Relaxed crystal structures

NiP2O6 (C2/c), relaxed in r2SCAN+U:
{"group": "C2/c", "cell": {"a": 11.647, "b": 8.23, "c": 9.89, "beta": 118.57}, "sites": [["Ni", "4c", 0.25, 0.25, 0], ["Ni", "4e", 0, 0.5569, 0.25], ["P", "8f", 0.0103, 0.2392, 0.4773], ["P", "8f", 0.1975, 0.0082, 0.6976], ["O", "8f", 0.0332, 0.3827, 0.4057], ["O", "8f", 0.0486, 0.2574, 0.9163], ["O", "8f", 0.0754, 0.1089, 0.1522], ["O", "8f", 0.1459, 0.1451, 0.5672], ["O", "8f", 0.2002, 0.4159, 0.8231], ["O", "8f", 0.2347, 0.0756, 0.8505]]}

NiFe2O4 (Ima2), relaxed in HSE06:
{"group": "Ima2", "cell": {"a": 5.882, "b": 8.336, "c": 11.934}, "sites": [["Ni", "4b", 0.25, 0.7304, 0.25], ["Ni", "4a", 0, 0, 0.1262], ["Fe", "4a", 0, 0, 0.3704], ["Fe", "4b", 0.25, 0.7548, 0.004], ["Fe", "4b", 0.25, 0.371, 0.1202], ["Fe", "4b", 0.25, 0.3733, 0.3812], ["O", "4b", 0.25, 0.9836, 0.2553], ["O", "4b", 0.25, 0.4889, 0.2502], ["O", "4b", 0.25, 0.9915, 0.0064], ["O", "4b", 0.25, 0.9944, 0.49], ["O", "8c", 0.0145, 0.7537, 0.1225], ["O", "8c", 0.0121, 0.7593, 0.3805]]}

NiFe2O4 (P4122), relaxed in HSE06:
{"group": "P4_122", "cell": {"a": 5.892, "c": 8.337}, "sites": [["Ni", "4a", 0, 0.2486, 0], ["Fe", "4b", 0.5, 0.2419, 0], ["Fe", "4c", 0.2505, 0.2505, 0.375], ["O", "8d", 0.9884, 0.2554, 0.2474], ["O", "8d", 0.5104, 0.2561, 0.2414]]}

NiFe2O4 (Pma2), relaxed in r2SCAN+U:
{"group": "Pma2", "cell": {"a": 5.9, "b": 8.356, "c": 8.939}, "sites": [["Ni", "2c", 0.25, 0.731, 0], ["Ni", "2b", 0, 0.5, 0.5034], ["Ni", "2a", 0, 0, 0.8336], ["Fe", "2a", 0, 0, 0.1617], ["Fe", "2c", 0.25, 0.7461, 0.3371], ["Fe", "2c", 0.25, 0.75, 0.6741], ["Fe", "2c", 0.25, 0.3738, 0.1761], ["Fe", "2c", 0.25, 0.1222, 0.5034], ["Fe", "2c", 0.25, 0.3718, 0.8268], ["O", "2c", 0.25, 0.9843, 0.0083], ["O", "2c", 0.25, 0.4909, 0.0019], ["O", "4d", 0.0125, 0.7594, 0.1756], ["O", "2c", 0.25, 0.9948, 0.3238], ["O", "2c", 0.25, 0.51, 0.3428], ["O", "4d", 0.0147, 0.7498, 0.5016], ["O", "2c", 0.25, 0.5107, 0.6601], ["O", "2c", 0.25, 0.9921, 0.6739], ["O", "4d", 0.0138, 0.7561, 0.8312]]}

Ni7Fe22O40 (P2), relaxed in r2SCAN+U:
{"group": "P2", "cell": {"a": 8.351, "b": 14.88, "c": 5.896, "beta": 90.35}, "sites": [["Ni", "2e", 0.7313, 0, 0.249], ["Ni", "1a", 0, 0.4989, 0], ["Ni", "1b", 0, 0.4994, 0.5], ["Ni", "1d", 0.5, 0.699, 0.5], ["Ni", "1a", 0, 0.8997, 0], ["Ni", "1b", 0, 0.9001, 0.5], ["Fe", "1a", 0, 0.0964, 0], ["Fe", "1b", 0, 0.0973, 0.5], ["Fe", "1d", 0.5, 0.3024, 0.5], ["Fe", "1c", 0.5, 0.6987, 0], ["Fe", "2e", 0.7395, 0.2013, 0.2356], ["Fe", "2e", 0.7449, 0.398, 0.234], ["Fe", "2e", 0.7546, 0.5983, 0.2548], ["Fe", "2e", 0.7542, 0.8033, 0.2535], ["Fe", "2e", 0.3744, 0.1059, 0.2576], ["Fe", "2e", 0.1178, 0.3012, 0.2514], ["Fe", "2e", 0.3784, 0.4986, 0.2548], ["Fe", "2e", 0.1224, 0.6996, 0.2496], ["Fe", "2e", 0.3724, 0.896, 0.2493], ["O", "2e", 0.9843, 0.0028, 0.249], ["O", "2e", 0.4912, 0.0003, 0.2506], ["O", "2e", 0.7581, 0.1034, 0.0075], ["O", "2e", 0.7604, 0.1038, 0.4838], ["O", "2e", 0.9943, 0.1921, 0.2518], ["O", "2e", 0.5109, 0.2033, 0.2685], ["O", "2e", 0.7688, 0.3, 0.0169], ["O", "2e", 0.7452, 0.3011, 0.4854], ["O", "2e", 0.5117, 0.4003, 0.2679], ["O", "2e", 0.9894, 0.4049, 0.2534], ["O", "2e", 0.7515, 0.5007, 0.0119], ["O", "2e", 0.7536, 0.5011, 0.4841], ["O", "2e", 0.9913, 0.5972, 0.248], ["O", "2e", 0.5087, 0.6045, 0.2453], ["O", "2e", 0.7428, 0.6989, 0.0128], ["O", "2e", 0.7476, 0.6992, 0.4849], ["O", "2e", 0.5091, 0.7929, 0.2449], ["O", "2e", 0.9927, 0.8028, 0.2496], ["O", "2e", 0.7554, 0.8963, 0.0151], ["O", "2e", 0.7548, 0.8969, 0.487]]}

Ni7Fe22O40 (C2), relaxed in r2SCAN+U:
{"group": "I2", "cell": {"a": 8.337, "b": 29.679, "c": 5.897, "beta": 89.58}, "sites": [["Ni", "2a", 0, 0.2, 0], ["Ni", "2b", 0, 0.2001, 0.5], ["Ni", "2a", 0, 0.3999, 0], ["Ni", "2b", 0, 0.4, 0.5], ["Ni", "2a", 0, 0.5999, 0], ["Ni", "2a", 0, 0.8, 0], ["Ni", "2b", 0, 0.7999, 0.5], ["Fe", "2b", 0, -0.0013, 0.5], ["Fe", "2b", 0, 0.599, 0.5], ["Fe", "4c", 0.761, 0.0482, 0.2362], ["Fe", "4c", 0.7504, 0.2504, 0.2498], ["Fe", "4c", 0.7442, 0.4502, 0.267], ["Fe", "4c", 0.7462, 0.65, 0.2458], ["Fe", "4c", 0.75, 0.8504, 0.2506], ["Fe", "4c", 0.3819, -0.0008, 0.2512], ["Fe", "4c", 0.378, 0.2002, 0.2471], ["Fe", "4c", 0.3797, 0.3999, 0.2426], ["Fe", "4c", 0.3783, 0.5995, 0.2416], ["Fe", "4c", 0.379, 0.8, 0.2485], ["O", "4c", 0.7348, 0.0001, 0.0151], ["O", "4c", 0.7553, 0.0002, 0.4845], ["O", "4c", 0.9905, 0.0497, 0.2683], ["O", "4c", 0.9891, 0.9502, 0.2684], ["O", "4c", 0.7523, 0.1997, 0.0157], ["O", "4c", 0.7509, 0.1997, 0.4863], ["O", "4c", 0.9906, 0.2479, 0.2504], ["O", "4c", 0.9913, 0.1515, 0.25], ["O", "4c", 0.7538, 0.3996, 0.0178], ["O", "4c", 0.7508, 0.3995, 0.4902], ["O", "4c", 0.9889, 0.4476, 0.2474], ["O", "4c", 0.9902, 0.3514, 0.2514], ["O", "4c", 0.7548, 0.6002, 0.0187], ["O", "4c", 0.7558, 0.6001, 0.4908], ["O", "4c", 0.9918, 0.6476, 0.257], ["O", "4c", 0.9911, 0.553, 0.2529], ["O", "4c", 0.7523, 0.7995, 0.0144], ["O", "4c", 0.7517, 0.7996, 0.4857], ["O", "4c", 0.9903, 0.8477, 0.2505], ["O", "4c", 0.9905, 0.7513, 0.2503]]}
